Relaxed crystal structures

Co2GaGe (Fm-3m), relaxed in r2SCAN:
{"group": "Fm-3m", "cell": {"a": 5.734}, "sites": [["Co", "8c", 0.25, 0.25, 0.25], ["Ga", "4a", 0, 0, 0], ["Ge", "4b", 0.5, 0.5, 0.5]]}

Co4Ga3Ge (R-3m), relaxed in r2SCAN:
{"group": "R-3m", "cell": {"a": 4.048, "c": 19.828}, "sites": [["Co", "6c", 0, 0, 0.1227], ["Co", "6c", 0, 0, 0.3729], ["Ga", "6c", 0, 0, 0.2474], ["Ga", "3b", 0, 0, 0.5], ["Ge", "3a", 0, 0, 0]]}

Co5Ga4Ge (R-3m), relaxed in r2SCAN:
{"group": "R-3m", "cell": {"a": 4.045, "c": 24.779}, "sites": [["Co", "6c", 0, 0, 0.0983], ["Co", "6c", 0, 0, 0.3019], ["Co", "3b", 0, 0, 0.5], ["Ga", "6c", 0, 0, 0.1998], ["Ga", "6c", 0, 0, 0.4019], ["Ge", "3a", 0, 0, 0]]}

Co5Ga4Ge (P212121), relaxed in r2SCAN:
{"group": "P2_12_12_1", "cell": {"a": 4.615, "b": 4.62, "c": 22.942}, "sites": [["Co", "4a", 0.1574, 0.1359, 0.0305], ["Co", "4a", 0.1365, 0.1546, 0.2276], ["Co", "4a", 0.128, 0.1388, 0.428], ["Co", "4a", 0.1477, 0.1263, 0.6259], ["Co", "4a", 0.1409, 0.1288, 0.8293], ["Ga", "4a", 0.8347, 0.8549, 0.1692], ["Ge", "4a", 0.839, 0.857, 0.367], ["Ga", "4a", 0.8312, 0.8439, 0.5677], ["Ga", "4a", 0.8483, 0.8267, 0.7683], ["Ga", "4a", 0.8583, 0.8501, 0.97]]}

Co5Ga4Ge (C2/m), relaxed in r2SCAN:
{"group": "C2/m", "cell": {"a": 12.264, "b": 4.019, "c": 4.956, "beta": 106.61}, "sites": [["Co", "2c", 0, 0, 0.5], ["Co", "4i", 0.1959, 0, 0.2944], ["Co", "4i", 0.4034, 0, 0.0945], ["Ga", "4i", 0.2023, 0, 0.7996], ["Ga", "4i", 0.3975, 0, 0.5867], ["Ge", "2a", 0, 0, 0]]}
